Relaxed point defects in Hf4Fe3Cu (P4/mmm)

Each is one defect in a periodic cell, named by the atoms that it adds and removes. Nearby atoms may have rearranged, and its site needn't be the most stable one. Unless it was free, the lattice is the bulk crystal's, which may come from another functional.

One Cu vacancy (Cu8Fe27Hf36, net moment 6.5 μB), relaxed in r2SCAN:
71
Lattice="9.5006 0 0 0 9.5006 0 0 0 12.6683" pbc="T T T"
Fe 1.583 1.583 0
Fe 4.752 1.583 0
Fe 7.915 1.583 0
Fe 1.583 4.752 0
Fe 4.751 4.751 0
Fe 7.916 4.751 0
Fe 1.583 7.915 0
Fe 4.751 7.916 0
Fe 7.916 7.916 0
Hf 0 0 1.557
Hf 3.167 0 1.557
Hf 6.334 0.001 1.551
Hf 0 3.167 1.557
Hf 3.167 3.167 1.557
Hf 6.334 3.166 1.551
Hf 0.001 6.334 1.551
Hf 3.166 6.334 1.551
Hf 6.334 6.334 1.556
Fe 1.583 1.583 3.13
Fe 4.738 1.583 3.158
Fe 7.929 1.583 3.158
Fe 1.583 4.738 3.158
Fe 4.739 4.739 3.164
Fe 7.928 4.739 3.164
Fe 1.583 7.929 3.158
Fe 4.739 7.928 3.164
Fe 7.928 7.928 3.164
Hf 6.334 3.171 4.64
Hf 3.171 6.334 4.64
Hf 6.334 6.334 4.649
Hf 9.496 6.334 4.64
Hf 6.334 9.496 4.64
Hf 0.031 0.031 4.669
Hf 3.136 0.031 4.669
Hf 0.031 3.136 4.669
Hf 3.136 3.136 4.669
Cu 4.838 1.583 6.334
Cu 7.83 1.583 6.334
Cu 4.731 4.731 6.334
Cu 7.936 4.731 6.334
Cu 1.583 4.838 6.334
Cu 1.583 7.83 6.334
Cu 4.731 7.936 6.334
Cu 7.936 7.936 6.334
Hf 0.031 0.031 7.999
Hf 3.136 0.031 7.999
Hf 0.031 3.136 7.999
Hf 3.136 3.136 7.999
Hf 6.334 3.171 8.029
Hf 3.171 6.334 8.029
Hf 6.334 6.334 8.02
Hf 9.496 6.334 8.029
Hf 6.334 9.496 8.029
Fe 1.583 1.583 9.539
Fe 4.738 1.583 9.511
Fe 7.929 1.583 9.511
Fe 1.583 4.738 9.511
Fe 4.739 4.739 9.504
Fe 7.928 4.739 9.504
Fe 1.583 7.929 9.511
Fe 4.739 7.928 9.504
Fe 7.928 7.928 9.504
Hf 0 0 11.112
Hf 3.167 0 11.112
Hf 6.334 0.001 11.117
Hf 0 3.167 11.112
Hf 3.167 3.167 11.112
Hf 6.334 3.166 11.117
Hf 0.001 6.334 11.117
Hf 3.166 6.334 11.117
Hf 6.334 6.334 11.112

One Hf vacancy (Cu9Fe27Hf35, net moment 8.8 μB), relaxed in r2SCAN:
71
Lattice="9.5006 0 0 0 9.5006 0 0 0 12.6683" pbc="T T T"
Fe 1.566 1.566 0.042
Fe 4.747 1.575 0.022
Fe 7.91 1.568 0.03
Fe 1.576 4.747 0.022
Fe 7.913 4.748 0.015
Fe 4.753 4.753 0.016
Fe 1.569 7.91 0.03
Fe 4.749 7.913 0.015
Hf 6.315 0 1.548
Hf 0 6.315 1.548
Hf 9.495 3.141 1.571
Hf 3.161 3.161 1.563
Hf 6.325 3.177 1.561
Hf 3.177 6.325 1.561
Hf 6.37 6.37 1.592
Hf 3.141 9.495 1.571
Hf 9.436 9.435 1.695
Fe 1.537 1.537 3.197
Fe 4.759 1.56 3.191
Fe 7.929 1.588 3.174
Fe 4.75 4.75 3.168
Fe 7.914 4.739 3.173
Fe 1.56 4.759 3.191
Fe 1.588 7.929 3.174
Fe 4.739 7.914 3.173
Fe 0.072 0.071 4.575
Hf 6.285 6.284 4.642
Hf 9.429 6.477 4.586
Hf 6.478 9.429 4.586
Hf 6.342 3.13 4.664
Hf 3.161 3.16 4.663
Hf 9.499 3.15 4.676
Hf 3.13 6.341 4.664
Hf 3.151 9.498 4.676
Cu 1.507 1.507 6.312
Cu 4.813 1.49 6.265
Cu 7.99 1.492 6.269
Cu 1.491 4.813 6.265
Cu 4.751 4.751 6.349
Cu 7.966 4.785 6.301
Cu 1.492 7.99 6.269
Cu 4.786 7.966 6.301
Cu 7.942 7.942 6.378
Hf 0.007 0.007 8.034
Hf 6.338 0.003 8.029
Hf 3.15 3.149 7.986
Hf 6.35 3.147 8.001
Hf 9.496 3.169 8.033
Hf 0.004 6.338 8.029
Hf 3.147 6.349 8.001
Hf 6.334 6.334 8.013
Hf 3.169 9.496 8.033
Fe 1.58 1.58 9.532
Fe 4.745 1.586 9.518
Fe 7.919 1.579 9.533
Fe 1.586 4.744 9.518
Fe 4.741 4.741 9.493
Fe 7.912 4.745 9.516
Fe 1.58 7.919 9.533
Fe 4.745 7.912 9.516
Fe 7.919 7.919 9.497
Hf 3.164 3.163 11.115
Hf 6.328 3.165 11.117
Hf 9.496 3.158 11.135
Hf 3.165 6.328 11.117
Hf 6.326 6.326 11.125
Hf 9.498 6.327 11.121
Hf 3.159 9.496 11.135
Hf 6.327 9.498 11.121
Hf 9.496 9.496 11.171
Fe 7.909 7.909 12.657

One Fe vacancy (Cu9Fe26Hf36, net moment 8.1 μB), relaxed in r2SCAN:
71
Lattice="9.5006 0 0 0 9.5006 0 0 0 12.6683" pbc="T T T"
Fe 4.765 1.583 0
Fe 7.902 1.583 0
Fe 4.741 4.741 0
Fe 7.927 4.741 0
Fe 1.583 4.765 0
Fe 1.583 7.902 0
Fe 4.741 7.927 0
Fe 7.927 7.927 0
Hf 0.016 0.016 1.537
Hf 3.151 0.016 1.537
Hf 0.016 3.151 1.537
Hf 3.151 3.151 1.537
Hf 6.334 6.334 1.545
Hf 6.334 0.001 1.552
Hf 6.334 3.166 1.552
Hf 0.001 6.334 1.552
Hf 3.166 6.334 1.552
Fe 4.743 1.583 3.146
Fe 7.925 1.583 3.146
Fe 1.583 4.743 3.146
Fe 4.743 4.743 3.133
Fe 7.925 4.743 3.133
Fe 1.583 7.925 3.146
Fe 4.743 7.925 3.133
Fe 7.925 7.925 3.133
Fe 1.583 1.583 3.206
Hf 3.174 3.174 4.646
Hf 6.334 3.169 4.645
Hf 9.494 3.174 4.646
Hf 3.169 6.334 4.645
Hf 6.334 6.334 4.636
Hf 9.498 6.334 4.645
Hf 3.174 9.494 4.646
Hf 6.334 9.498 4.645
Hf 9.494 9.494 4.646
Cu 1.583 1.583 6.334
Cu 4.76 1.583 6.334
Cu 7.908 1.583 6.334
Cu 1.583 4.76 6.334
Cu 4.768 4.768 6.334
Cu 7.9 4.768 6.334
Cu 1.583 7.908 6.334
Cu 4.768 7.9 6.334
Cu 7.9 7.9 6.334
Hf 3.174 3.174 8.023
Hf 6.334 3.169 8.024
Hf 9.494 3.174 8.023
Hf 3.169 6.334 8.024
Hf 6.334 6.334 8.032
Hf 9.498 6.334 8.024
Hf 3.174 9.494 8.023
Hf 6.334 9.498 8.024
Hf 9.494 9.494 8.023
Fe 1.583 1.583 9.462
Fe 4.743 1.583 9.523
Fe 7.925 1.583 9.523
Fe 1.583 4.743 9.523
Fe 4.743 4.743 9.536
Fe 7.925 4.743 9.536
Fe 1.583 7.925 9.523
Fe 4.743 7.925 9.536
Fe 7.925 7.925 9.536
Hf 0.016 0.016 11.132
Hf 3.151 0.016 11.132
Hf 6.334 0.001 11.117
Hf 0.016 3.151 11.132
Hf 3.151 3.151 11.132
Hf 6.334 3.166 11.117
Hf 0.001 6.334 11.117
Hf 3.166 6.334 11.117
Hf 6.334 6.334 11.124
